Relaxed structures from a DFT study of interstitial H in amorphous In-Ga oxide (In:Ga = 1:5)

They can include metastable forms and reference structures, such as a clean host or a free molecule. Learned potentials proposed many of the starting structures, and made any amorphous part.

A periodic cell (Ga60HIn12O108, charge -1), relaxed in r2SCAN:
181
Lattice="13.1346 0 0 0 13.1346 0 0 0 13.1346" pbc="T T T"
O 9.358 1.802 0.104
O 6.631 9.636 0.11
Ga 0.569 6.434 0.428
O 1.083 12.556 0.487
Ga 2.111 9.325 0.61
O 7.816 4.727 0.707
Ga 10.462 7.515 0.687
O 9.356 9.031 0.705
O 11.727 10.874 0.822
In 5.697 4.195 0.936
O 4.564 7.324 1.063
O 8.764 11.5 1.071
O 6.86 0.516 1.247
Ga 3.073 2 1.249
Ga 0.018 3.285 1.181
O 1.823 7.59 1.231
O 0.285 5.075 1.622
Ga 9.924 2.211 1.769
In 5.503 9.074 1.794
Ga 5.223 12.811 1.792
O 3.474 0.295 1.883
O 4.16 3.221 1.935
O 1.392 2.293 1.969
O 11.633 2.793 2.039
O 9.962 6.262 1.978
Ga 2.006 12.321 2.026
O 2.18 10.446 2.148
O 11.637 8.176 2.181
Ga 8.185 12.814 2.196
Ga 8.593 5.093 2.303
H 5.687 5.315 2.292
Ga 8.614 10.091 2.303
O 5.329 11.036 2.41
Ga 3.248 7.097 2.535
Ga 11.752 9.991 2.469
O 7.436 8.739 2.779
O 9.536 0.73 2.884
O 9.291 3.531 2.939
O 2.887 5.395 3.109
O 10.161 10.405 3.33
Ga 10.909 7.059 3.448
O 4.458 8.256 3.417
O 7.826 11.519 3.525
O 1.313 13.09 3.546
O 5.603 0.141 3.638
Ga 4.173 3.987 3.71
In 0.872 5.234 3.686
Ga 1.54 9.721 3.742
O 12.959 10.267 3.742
Ga 1.379 1.897 3.797
O 6.123 3.138 3.821
O 7.734 5.832 3.773
O 1.864 7.914 3.911
In 11.115 3.769 4.064
O 11.933 5.701 4.064
Ga 6.073 11.541 4.113
Ga 7.937 7.652 4.218
O 0.17 3.295 4.295
O 3.003 2.666 4.424
O 9.72 7.915 4.512
Ga 6.639 4.669 4.72
Ga 9.783 0.747 4.756
In 6.17 1.483 5.116
O 11.179 1.885 5.062
O 4.91 5.098 5.057
Ga 4.98 8.591 5.137
Ga 9.994 10.553 5.157
O 5.016 10.463 5.263
O 1.878 10.612 5.343
Ga 1.513 12.496 5.318
O 8.278 1.607 5.445
O 6.671 7.949 5.516
O 1.238 5.812 5.648
O 1.156 1.302 5.672
Ga 2.073 7.438 5.708
O 9.764 12.325 5.702
O 9.803 4.382 5.766
O 3.253 13.068 5.926
O 11.437 9.669 6.009
O 6.309 12.517 6.034
Ga 3.079 1.897 6.143
Ga 12.755 2.31 6.064
O 3.786 7.772 6.23
O 13.035 12.004 6.205
O 8.593 10.035 6.305
Ga 0.146 10.112 6.315
Ga 4.561 11.89 6.434
Ga 8.713 3.07 6.481
O 7.204 4.155 6.462
O 4.842 2.286 6.575
O 1.021 8.465 6.812
O 12.324 3.913 6.908
Ga 13.051 5.627 6.926
O 11.579 6.712 6.891
Ga 10.61 8.305 6.891
O 9.102 7.219 6.972
Ga 10.045 5.629 7.092
In 8.06 11.976 7.071
In 5.345 4.217 7.436
In 7.528 8.51 7.43
O 3.629 5.328 7.474
O 2.186 2.834 7.592
O 12.432 1.441 7.721
Ga 12.807 12.796 7.824
Ga 4.305 7.096 7.935
O 9.47 2.359 7.991
O 5.521 8.661 8.059
O 6.785 1.168 8.164
O 4.307 11.387 8.174
Ga 2.255 4.562 8.341
O 0.116 10.153 8.299
O 0.853 5.709 8.438
O 1.368 12.882 8.526
O 5.784 6.099 8.593
O 10.403 9.222 8.594
In 11.424 3.01 8.702
Ga 1.446 8.82 8.701
O 3.636 0.736 8.846
O 10.186 4.886 8.763
O 7.303 10.624 8.753
Ga 1.962 1.506 8.856
O 2.843 7.557 8.94
O 8.88 12.684 8.858
Ga 8.36 1.331 9.033
Ga 5.506 10.227 8.969
O 11.56 12.13 8.989
Ga 5.283 1.46 9.129
Ga 11.74 10.316 9.282
Ga 2.834 11.996 9.306
O 5.251 3.314 9.433
O 8.092 7.646 9.373
O 2.453 10.149 9.716
Ga 6.784 6.571 10.02
Ga 9.643 8.318 10.048
O 12.361 4.226 10.198
O 2.41 4.656 10.196
O 0.681 7.926 10.205
Ga 8.319 11.458 10.201
O 1.102 2.16 10.28
Ga 10.996 5.411 10.347
Ga 1.988 6.529 10.425
O 10.992 1.728 10.455
O 11.04 7.22 10.509
Ga 11.204 13.054 10.551
O 5.045 10.195 10.729
O 8.244 1.892 10.778
O 7.287 4.968 10.83
O 5.465 0.812 10.858
Ga 0.84 3.939 11.097
Ga 5.732 3.871 11.111
Ga 3.368 9.401 11.135
O 11.605 9.878 11.085
O 2.618 12.59 11.063
O 8.774 9.6 11.161
O 9.811 12.126 11.242
Ga 12.558 8.324 11.447
O 3.281 7.549 11.46
O 7.205 11.992 11.547
Ga 9.788 2.518 11.613
O 6.313 7.484 11.611
O 12.655 12.656 11.602
O 9.994 4.384 11.665
Ga 4.024 0.315 11.839
O 1.02 5.72 11.949
In 1.094 0.906 11.982
Ga 8.456 5.257 12.231
Ga 5.829 10.968 12.24
In 7.092 0.922 12.298
O 4.825 5.063 12.265
Ga 4.695 6.88 12.425
O 9.007 7.006 12.432
Ga 7.809 8.477 12.41
O 0.738 9.639 12.547
O 3.026 1.685 12.593
O 6.133 2.804 12.562
O 0.31 2.864 12.588
In 10.02 10.735 12.716
Ga 13.117 11.309 12.804
O 12.119 7.292 12.933
O 3.631 9.829 12.911
O 4.942 12.366 13.041

A periodic cell (Ga60HIn12O108, charge -1), relaxed in HSE06:
181
Lattice="13.1346 0 0 0 13.1346 0 0 0 13.1346" pbc="T T T"
O 9.375 1.798 0.104
O 6.625 9.621 0.114
Ga 0.572 6.428 0.424
O 1.064 12.571 0.494
Ga 2.094 9.336 0.604
O 7.841 4.706 0.706
Ga 10.463 7.514 0.683
O 9.356 9.031 0.697
O 11.694 10.889 0.806
In 5.714 4.184 0.948
O 4.553 7.349 1.07
O 8.765 11.492 1.078
O 6.85 0.486 1.241
Ga 0.014 3.278 1.173
O 1.811 7.601 1.224
Ga 3.071 1.997 1.258
O 0.259 5.069 1.608
Ga 9.935 2.201 1.769
In 5.517 9.066 1.811
Ga 5.216 12.786 1.8
O 3.475 0.29 1.881
O 4.151 3.235 1.923
O 1.392 2.299 1.969
O 11.641 2.771 2.035
O 9.949 6.269 1.974
Ga 1.995 12.332 2.026
O 2.177 10.462 2.138
O 11.618 8.182 2.178
Ga 8.18 12.803 2.196
Ga 8.592 5.089 2.306
H 5.727 5.34 2.254
Ga 8.613 10.085 2.305
Ga 11.729 9.999 2.447
O 5.326 11.02 2.426
Ga 3.234 7.117 2.539
O 7.442 8.73 2.774
O 9.512 0.735 2.888
O 9.314 3.535 2.926
O 2.831 5.409 3.058
O 10.15 10.392 3.337
Ga 10.896 7.057 3.437
O 4.466 8.256 3.424
O 7.813 11.511 3.518
O 5.603 0.129 3.647
O 1.321 13.103 3.552
Ga 4.128 4.012 3.677
In 0.845 5.227 3.666
Ga 1.517 9.748 3.727
O 12.95 10.311 3.684
Ga 1.366 1.905 3.796
O 6.117 3.139 3.823
O 7.729 5.822 3.773
O 1.875 7.956 3.909
O 11.915 5.691 4.041
In 11.107 3.765 4.062
Ga 6.069 11.534 4.119
Ga 7.934 7.638 4.21
O 0.156 3.298 4.286
O 2.984 2.681 4.415
O 9.713 7.9 4.506
Ga 6.587 4.683 4.708
Ga 9.764 0.757 4.757
O 4.873 5.182 4.913
In 6.165 1.494 5.096
O 11.168 1.887 5.051
Ga 4.981 8.589 5.143
Ga 10.013 10.553 5.163
O 5.024 10.468 5.281
O 1.849 10.626 5.331
Ga 1.509 12.51 5.323
O 8.266 1.622 5.45
O 6.683 7.969 5.512
O 1.221 5.843 5.607
O 1.147 1.315 5.67
Ga 2.076 7.456 5.695
O 9.748 12.326 5.686
O 9.79 4.385 5.771
O 3.249 13.079 5.94
O 11.46 9.667 6.005
Ga 3.083 1.916 6.131
Ga 12.738 2.303 6.058
O 6.317 12.526 6.056
O 3.791 7.764 6.235
O 13.048 12.011 6.234
O 8.621 10.031 6.322
Ga 0.164 10.124 6.35
Ga 4.568 11.908 6.444
O 4.844 2.316 6.535
Ga 8.682 3.092 6.479
O 7.165 4.175 6.453
O 1.049 8.481 6.82
O 12.318 3.909 6.892
Ga 13.054 5.616 6.895
O 11.59 6.711 6.875
Ga 10.633 8.308 6.9
O 9.124 7.229 6.981
Ga 10.058 5.636 7.081
In 8.068 11.954 7.06
In 7.544 8.502 7.423
In 5.387 4.162 7.539
O 3.684 5.284 7.46
O 2.211 2.823 7.603
O 12.406 1.447 7.716
Ga 12.817 12.817 7.84
Ga 4.318 7.069 7.931
O 9.444 2.391 7.993
O 5.545 8.639 8.062
O 6.76 1.25 8.2
O 4.313 11.379 8.176
Ga 2.276 4.568 8.321
O 0.126 10.136 8.319
O 0.872 5.697 8.387
O 1.379 12.893 8.535
O 5.78 6.079 8.637
O 10.424 9.216 8.595
In 11.41 3.018 8.688
Ga 1.461 8.796 8.708
O 10.204 4.894 8.75
O 7.302 10.627 8.753
O 8.844 12.698 8.84
O 3.655 0.722 8.87
Ga 1.995 1.505 8.873
O 2.853 7.524 8.935
Ga 8.353 1.347 9.032
Ga 5.51 10.21 8.961
O 11.574 12.131 8.996
Ga 5.285 1.443 9.208
Ga 11.748 10.319 9.288
Ga 2.834 11.983 9.311
O 8.103 7.647 9.37
O 5.231 3.298 9.499
O 2.477 10.128 9.704
Ga 6.8 6.581 10.034
Ga 9.654 8.32 10.048
O 12.364 4.22 10.183
O 2.399 4.66 10.177
O 0.704 7.915 10.223
Ga 8.308 11.469 10.191
O 1.128 2.156 10.291
Ga 11.002 5.406 10.339
O 10.974 1.725 10.439
Ga 2.015 6.522 10.444
O 11.04 7.212 10.512
Ga 11.202 13.057 10.552
O 5.063 10.182 10.725
O 8.245 1.871 10.79
O 7.296 4.975 10.845
O 5.454 0.784 10.916
Ga 0.84 3.936 11.087
Ga 5.749 3.888 11.148
Ga 3.387 9.387 11.127
O 11.601 9.863 11.076
O 2.608 12.579 11.062
O 8.775 9.59 11.163
O 9.816 12.102 11.215
O 3.32 7.537 11.446
Ga 12.568 8.328 11.451
Ga 9.787 2.513 11.612
O 9.994 4.375 11.648
O 6.331 7.476 11.628
O 7.214 11.99 11.556
O 12.646 12.672 11.612
Ga 4.005 0.272 11.877
In 1.09 0.91 11.984
O 1.039 5.708 11.954
Ga 8.474 5.255 12.24
Ga 5.844 10.955 12.237
In 7.092 0.922 12.311
O 4.842 5.068 12.293
Ga 4.713 6.883 12.445
O 9.015 7.001 12.443
Ga 7.822 8.474 12.419
O 3.019 1.654 12.611
O 6.15 2.804 12.579
O 0.314 2.861 12.582
O 0.708 9.657 12.562
In 9.997 10.737 12.709
Ga 13.098 11.327 12.815
O 12.126 7.294 12.933
O 3.601 9.824 12.891
O 4.929 12.319 13.057

A periodic cell (Ga60HIn12O108, charge +1), relaxed in r2SCAN:
181
Lattice="13.1346 0 0 0 13.1346 0 0 0 13.1346" pbc="T T T"
O 9.417 1.797 0.18
O 6.635 9.568 0.175
Ga 0.542 6.599 0.47
O 1.018 12.598 0.469
Ga 2.183 9.469 0.566
Ga 10.441 7.543 0.695
O 9.34 9.061 0.719
O 11.642 10.917 0.675
O 7.717 4.568 0.936
Ga 0.083 3.37 1.113
O 8.677 11.565 1.063
Ga 3.196 2.131 1.182
O 4.577 7.325 1.167
O 1.824 7.747 1.222
O 6.891 0.711 1.385
In 6.438 2.93 1.547
O 0.159 5.175 1.574
O 3.486 0.369 1.787
Ga 10.145 2.164 1.792
Ga 5.207 12.808 1.849
O 1.541 2.5 1.91
O 4.402 3.262 1.926
In 5.56 9.041 1.891
O 11.86 2.63 2.041
O 9.975 6.321 2.021
Ga 1.99 12.394 1.987
O 2.308 10.544 2.127
O 11.662 8.216 2.184
Ga 8.605 10.124 2.286
Ga 11.742 10.056 2.329
Ga 8.248 12.87 2.261
Ga 8.698 5.093 2.395
O 5.398 11.052 2.429
Ga 3.197 7.22 2.539
O 9.628 0.744 2.942
O 9.517 3.545 2.913
O 2.702 5.481 2.914
O 7.471 8.784 2.874
O 10.175 10.439 3.261
O 1.328 0.058 3.498
Ga 3.885 4.156 3.506
Ga 10.928 7.13 3.463
O 4.39 8.367 3.482
O 13.009 10.517 3.466
O 6.695 3.066 3.63
In 0.759 5.335 3.644
O 7.851 11.596 3.585
O 5.551 0.162 3.687
Ga 1.339 1.968 3.714
Ga 1.506 9.796 3.66
O 7.779 5.863 3.795
O 1.799 7.984 3.902
O 11.886 5.748 4.127
Ga 6.088 11.556 4.138
In 11.155 3.775 4.208
O 2.959 2.75 4.314
O 0.176 3.356 4.307
Ga 7.976 7.675 4.298
O 4.956 5.205 4.474
Ga 6.635 4.65 4.643
O 9.775 7.972 4.588
Ga 9.867 0.736 4.817
In 6.262 1.503 5.106
Ga 10.098 10.539 5.091
O 11.251 1.871 5.19
Ga 4.986 8.618 5.198
O 5.087 10.505 5.341
O 1.822 10.649 5.29
Ga 1.511 12.544 5.269
O 8.341 1.559 5.511
O 1.196 1.342 5.636
O 1.236 5.86 5.598
O 6.673 7.95 5.555
Ga 2.077 7.487 5.69
O 9.851 12.286 5.715
O 9.789 4.394 5.811
O 11.54 9.642 5.927
O 3.261 13.105 5.899
Ga 3.122 1.972 6.023
Ga 12.854 2.347 6.119
O 6.347 12.612 6.132
O 3.809 7.679 6.222
O 13.034 12.056 6.184
O 8.718 9.94 6.261
O 4.869 2.413 6.355
O 7.13 4.122 6.374
Ga 0.195 10.15 6.364
Ga 8.689 3.087 6.487
Ga 4.589 11.974 6.467
Ga 10.546 8.312 6.748
O 1.095 8.513 6.847
O 12.3 3.93 6.908
Ga 13.053 5.659 6.889
O 11.564 6.726 6.918
O 9.07 7.176 6.962
In 8.128 11.844 6.978
Ga 10.053 5.634 7.148
O 2.202 2.872 7.499
O 3.81 5.174 7.455
In 7.521 8.421 7.498
In 5.536 3.999 7.782
Ga 12.783 12.765 7.826
O 12.729 1.506 7.892
Ga 4.354 6.974 7.932
O 9.472 2.345 7.989
O 5.505 8.578 8.055
O 4.36 11.411 8.195
O 6.634 1.934 8.284
Ga 2.323 4.59 8.31
O 0.118 10.196 8.31
O 0.91 5.708 8.353
O 10.376 9.189 8.535
Ga 1.821 1.433 8.572
O 1.333 12.784 8.571
In 11.395 3.031 8.698
O 5.858 5.997 8.661
Ga 1.489 8.817 8.707
O 7.346 10.472 8.699
O 3.569 0.746 8.763
O 10.128 4.857 8.808
O 8.468 12.786 8.802
Ga 5.505 10.164 8.929
O 11.425 12.149 8.89
Ga 8.233 1.468 9.031
O 2.913 7.508 8.966
Ga 11.69 10.314 9.217
Ga 5.133 1.518 9.281
Ga 2.869 12.001 9.329
O 8.095 7.5 9.429
O 2.51 10.134 9.689
O 4.889 3.3 9.782
Ga 9.621 8.299 10.003
Ga 6.779 6.454 10.144
Ga 8.224 11.442 10.131
O 12.307 4.254 10.228
O 2.323 4.699 10.204
O 0.701 7.924 10.18
O 1.501 2.198 10.262
Ga 10.873 5.385 10.42
O 11.005 1.744 10.46
H 2.385 2.536 10.511
Ga 2.069 6.592 10.48
O 10.99 7.197 10.546
Ga 11.175 13.057 10.499
O 5.109 10.125 10.7
O 5.467 0.556 10.781
O 8.261 1.781 10.843
O 7.159 4.843 11.036
O 11.62 9.897 11.021
Ga 3.424 9.376 11.106
O 9.764 12.082 11.096
O 2.639 12.57 11.102
Ga 0.755 4.183 11.161
O 8.755 9.504 11.178
Ga 5.532 3.852 11.44
Ga 12.514 8.307 11.363
O 12.678 12.703 11.495
O 3.291 7.584 11.562
O 7.219 11.813 11.61
Ga 9.779 2.474 11.656
O 9.903 4.351 11.743
O 6.282 7.399 11.693
Ga 4.049 0.255 11.897
In 1.122 0.9 12.011
O 1.004 5.86 11.995
In 7.069 0.707 12.242
O 4.523 5.014 12.344
Ga 5.745 10.837 12.306
Ga 8.336 5.15 12.419
Ga 7.777 8.398 12.431
O 3.088 1.717 12.536
O 0.383 2.912 12.506
O 0.804 9.723 12.51
Ga 4.669 6.774 12.55
O 8.924 6.895 12.605
O 6.09 2.548 12.662
In 9.894 10.747 12.654
Ga 13.077 11.328 12.712
O 12.095 7.401 12.928
O 3.73 9.958 12.854
O 5.12 12.43 13.083

A periodic cell (Ga60HIn12O108, charge +1), relaxed in HSE06:
181
Lattice="13.1346 0 0 0 13.1346 0 0 0 13.1346" pbc="T T T"
O 9.298 1.833 0.21
O 6.63 9.566 0.165
O 1.059 12.583 0.439
Ga 0.524 6.552 0.464
Ga 2.121 9.447 0.581
Ga 10.444 7.559 0.706
O 9.341 9.075 0.716
O 11.628 10.953 0.692
O 7.774 4.551 0.975
Ga 0.091 3.303 1.06
O 4.553 7.34 1.149
O 8.672 11.564 1.074
Ga 3.22 2.115 1.176
O 1.788 7.718 1.22
O 6.855 0.695 1.385
O 0.106 5.113 1.535
O 11.957 2.185 1.598
In 6.457 2.94 1.552
O 3.491 0.357 1.796
Ga 10.205 2.12 1.782
Ga 5.198 12.787 1.844
O 1.581 2.514 1.886
O 4.424 3.238 1.938
In 5.543 9.04 1.871
O 9.969 6.365 2.042
Ga 1.987 12.4 1.98
O 2.241 10.544 2.126
O 11.645 8.257 2.186
Ga 8.589 10.121 2.292
Ga 11.714 10.094 2.349
Ga 8.22 12.867 2.261
Ga 8.78 5.058 2.419
O 5.364 11.035 2.432
Ga 3.181 7.23 2.533
O 7.452 8.773 2.849
O 9.784 3.596 2.877
O 2.67 5.494 2.895
O 9.559 0.771 2.956
O 10.143 10.447 3.283
O 1.321 0.064 3.486
Ga 3.847 4.165 3.472
Ga 10.918 7.179 3.474
O 4.412 8.34 3.47
O 12.964 10.509 3.519
O 6.783 3.049 3.616
In 0.722 5.298 3.592
O 7.812 11.584 3.569
O 5.544 0.147 3.692
Ga 1.289 1.98 3.673
Ga 1.475 9.819 3.674
O 7.817 5.827 3.801
O 1.825 8.026 3.899
O 0.068 3.351 4.115
Ga 6.059 11.538 4.128
O 11.89 5.814 4.156
O 2.897 2.79 4.301
Ga 7.959 7.658 4.266
O 4.967 5.182 4.406
In 11.128 3.877 4.458
Ga 6.635 4.631 4.621
O 9.74 7.997 4.583
Ga 9.818 0.742 4.818
In 6.256 1.491 5.087
Ga 10.054 10.527 5.114
O 11.203 1.864 5.178
Ga 4.981 8.614 5.186
O 5.064 10.507 5.338
O 1.797 10.679 5.294
Ga 1.487 12.568 5.261
O 8.311 1.573 5.548
O 1.221 5.872 5.537
O 6.675 7.962 5.542
O 1.15 1.379 5.588
Ga 2.069 7.495 5.674
O 9.795 12.288 5.702
O 9.685 4.44 5.894
O 3.228 13.129 5.907
Ga 3.117 1.991 5.978
O 11.516 9.663 5.958
Ga 12.775 2.238 6.144
O 3.805 7.681 6.218
O 13.043 12.086 6.226
O 6.315 12.619 6.157
O 4.87 2.415 6.312
O 8.673 9.977 6.299
O 7.076 4.134 6.377
Ga 0.185 10.175 6.37
Ga 8.613 3.092 6.545
Ga 4.561 11.983 6.467
O 12.238 3.909 6.756
Ga 13.033 5.633 6.805
Ga 10.592 8.322 6.814
O 1.082 8.522 6.83
O 11.555 6.71 6.935
O 9.09 7.231 6.996
In 8.096 11.874 6.986
Ga 10.017 5.674 7.215
O 3.804 5.164 7.439
O 2.25 2.83 7.502
In 7.524 8.456 7.482
In 5.507 3.994 7.782
O 12.615 1.506 7.886
Ga 4.351 6.968 7.928
Ga 12.821 12.79 7.875
O 9.473 2.377 8.008
O 5.522 8.561 8.081
O 4.317 11.336 8.163
O 6.68 1.952 8.287
Ga 2.312 4.584 8.278
O 0.835 5.588 8.295
O 0.129 10.197 8.317
Ga 2.044 1.412 8.62
O 10.404 9.196 8.567
O 1.395 12.83 8.559
In 11.388 3.049 8.711
O 5.823 5.979 8.695
Ga 1.476 8.799 8.7
O 7.327 10.507 8.73
O 3.72 0.679 8.752
O 10.145 4.864 8.842
O 8.491 12.795 8.8
O 2.861 7.458 8.91
Ga 5.502 10.153 8.942
O 11.475 12.156 8.931
Ga 8.269 1.472 9.049
Ga 11.713 10.325 9.246
Ga 5.225 1.513 9.321
Ga 2.88 11.94 9.326
O 8.092 7.518 9.424
O 2.507 10.097 9.704
O 4.922 3.288 9.79
Ga 9.624 8.3 10.019
Ga 6.785 6.466 10.143
Ga 8.242 11.467 10.135
O 12.307 4.244 10.24
O 2.319 4.723 10.165
O 0.694 7.913 10.181
O 1.605 2.172 10.255
O 10.99 1.754 10.488
Ga 10.887 5.389 10.458
Ga 2.086 6.605 10.481
Ga 11.193 13.075 10.525
H 2.443 2.556 10.568
O 10.985 7.198 10.567
O 5.091 10.185 10.716
O 5.524 0.574 10.834
O 8.274 1.794 10.847
O 11.624 9.897 11.035
Ga 0.778 4.206 11.136
O 7.175 4.87 11.061
Ga 3.426 9.398 11.144
O 9.794 12.071 11.098
O 2.673 12.567 11.068
O 8.759 9.506 11.19
Ga 5.557 3.869 11.446
Ga 12.544 8.335 11.402
O 3.341 7.584 11.503
O 12.703 12.719 11.5
O 7.272 11.858 11.63
Ga 9.776 2.478 11.699
O 6.293 7.409 11.693
O 9.91 4.354 11.767
Ga 4.077 0.223 11.892
In 1.152 0.905 12.009
O 1.025 5.87 11.983
In 7.119 0.755 12.278
O 4.536 5.024 12.335
Ga 5.824 10.868 12.288
Ga 8.35 5.154 12.45
Ga 7.788 8.398 12.439
O 3.13 1.678 12.54
O 0.513 2.927 12.452
Ga 4.679 6.781 12.541
O 0.742 9.712 12.526
O 8.924 6.899 12.629
O 6.127 2.585 12.676
In 9.886 10.76 12.668
Ga 13.062 11.348 12.727
O 12.093 7.385 12.936
O 3.661 9.925 12.887
O 5.103 12.381 13.087

A periodic cell (Ga60HIn12O108, charge -1), relaxed in r2SCAN:
181
Lattice="13.1346 0 0 0 13.1346 0 0 0 13.1346" pbc="T T T"
O 9.325 1.805 0.044
O 6.613 9.655 0.126
Ga 0.562 6.435 0.381
O 1.067 12.574 0.453
O 7.71 5.141 0.607
Ga 10.467 7.567 0.627
Ga 2.08 9.375 0.602
O 9.3 9.061 0.665
O 11.651 10.948 0.709
In 5.916 3.981 0.983
Ga 13.13 3.289 1.129
O 8.68 11.559 1.064
O 4.623 7.206 1.173
O 1.804 7.618 1.193
O 6.833 0.564 1.256
Ga 3.096 2.054 1.254
O 0.174 5.096 1.573
Ga 9.959 2.176 1.71
In 5.412 9.119 1.765
Ga 5.22 12.844 1.817
O 3.476 0.345 1.896
O 1.418 2.374 1.942
O 9.859 6.383 1.927
O 11.696 2.615 1.993
O 4.193 3.303 1.957
Ga 1.989 12.359 1.999
O 11.63 8.222 2.116
O 2.2 10.486 2.131
Ga 8.502 5.158 2.256
Ga 8.547 10.122 2.271
Ga 11.714 10.056 2.34
Ga 8.132 12.851 2.252
O 5.299 11.086 2.441
Ga 3.17 7.17 2.528
H 6.721 3.966 2.552
O 9.401 3.642 2.708
O 7.349 8.792 2.75
O 9.485 0.778 2.908
O 2.705 5.477 3.066
O 10.133 10.44 3.206
Ga 10.811 7.152 3.384
O 4.338 8.356 3.409
O 1.282 13.128 3.511
Ga 3.851 4.104 3.624
In 0.683 5.335 3.643
O 12.926 10.42 3.574
O 7.79 11.544 3.565
O 5.65 0.217 3.695
Ga 1.458 9.766 3.697
Ga 1.267 1.933 3.757
O 7.785 5.902 3.81
O 1.752 7.953 3.898
In 11.04 3.777 4.045
O 11.784 5.767 4.029
Ga 6.026 11.567 4.144
O 0.085 3.355 4.245
Ga 7.882 7.728 4.191
O 2.891 2.711 4.377
O 9.664 8.118 4.423
O 5.077 4.984 4.559
O 7.427 2.952 4.711
Ga 9.895 0.575 4.758
Ga 6.809 4.68 4.858
O 11.154 1.874 5.016
Ga 4.934 8.624 5.128
Ga 10.074 10.308 5.052
O 4.922 10.487 5.249
O 1.825 10.619 5.305
Ga 1.474 12.517 5.285
In 6.279 1.329 5.369
O 6.633 8.008 5.501
O 1.099 1.326 5.625
O 1.171 5.842 5.594
O 10.109 12.105 5.58
O 9.755 4.345 5.723
Ga 2.03 7.457 5.688
O 8.422 0.971 5.863
O 3.211 13.089 5.923
Ga 12.695 2.294 6.046
O 11.539 9.505 5.972
Ga 3.07 1.932 6.086
O 3.775 7.692 6.176
O 8.615 10.06 6.245
O 13.057 11.992 6.239
O 6.246 12.444 6.153
Ga 8.558 3.008 6.299
O 4.819 2.417 6.418
Ga 0.174 10.112 6.388
Ga 4.481 11.868 6.469
O 7.275 4.517 6.725
In 8.277 12.07 6.836
O 12.298 3.895 6.879
Ga 13.044 5.583 6.928
O 9.122 7.257 6.901
O 1.075 8.486 6.864
O 11.549 6.619 6.957
Ga 10.699 8.247 7.006
Ga 9.927 5.586 7.073
O 3.758 5.233 7.342
In 7.574 8.585 7.408
O 2.204 2.812 7.565
O 12.392 1.438 7.71
In 5.489 4.12 7.681
Ga 12.803 12.81 7.832
O 9.408 2.464 7.89
Ga 4.316 7.046 7.905
O 5.535 8.609 8.022
O 6.679 1.599 8.115
O 4.234 11.302 8.189
Ga 2.354 4.561 8.275
O 0.955 5.706 8.354
O 0.117 10.136 8.357
In 11.35 3.032 8.642
O 10.383 9.23 8.615
O 1.359 12.868 8.565
Ga 1.478 8.8 8.746
O 7.305 10.56 8.725
O 3.663 0.697 8.815
Ga 1.997 1.488 8.834
O 10.147 4.904 8.77
O 5.618 6.052 8.83
O 8.691 12.764 8.764
Ga 8.308 1.437 8.918
O 2.889 7.537 8.945
Ga 5.511 10.179 8.941
O 11.503 12.142 8.942
Ga 5.253 1.462 9.235
O 8.104 7.625 9.341
Ga 11.714 10.34 9.294
Ga 2.814 11.951 9.351
O 5.088 3.296 9.605
O 2.455 10.109 9.806
O 12.391 4.24 10.121
O 2.45 4.651 10.144
Ga 6.78 6.621 10.055
Ga 9.629 8.293 10.098
Ga 8.276 11.476 10.097
O 0.75 7.891 10.242
O 1.162 2.162 10.261
Ga 11.039 5.432 10.3
O 10.984 1.77 10.411
Ga 2.07 6.501 10.437
O 11.121 7.246 10.402
Ga 11.197 13.099 10.503
O 8.241 1.896 10.705
O 5.076 10.167 10.725
O 7.305 4.977 10.798
O 5.508 0.692 10.869
Ga 0.862 3.937 11.033
O 8.753 9.626 11.138
O 11.618 9.9 11.086
O 9.79 12.145 11.127
O 2.634 12.608 11.082
Ga 5.772 3.902 11.178
Ga 3.446 9.314 11.16
Ga 12.564 8.332 11.4
O 3.393 7.463 11.476
O 12.662 12.701 11.534
Ga 9.759 2.555 11.551
O 7.258 11.961 11.554
O 10.022 4.413 11.65
O 6.359 7.459 11.699
Ga 4.049 0.298 11.882
O 1.079 5.687 11.941
In 1.12 0.929 11.966
Ga 8.508 5.366 12.145
O 9.127 7.111 12.235
Ga 5.852 10.974 12.226
In 7.194 0.868 12.28
O 4.911 4.981 12.45
Ga 7.827 8.514 12.436
O 6.242 2.728 12.523
O 0.328 2.877 12.541
Ga 4.761 6.802 12.527
O 0.727 9.682 12.542
O 3.08 1.704 12.605
In 9.911 10.812 12.671
Ga 13.078 11.344 12.733
O 12.126 7.298 12.881
O 3.679 9.723 12.961
O 4.931 12.322 13.071
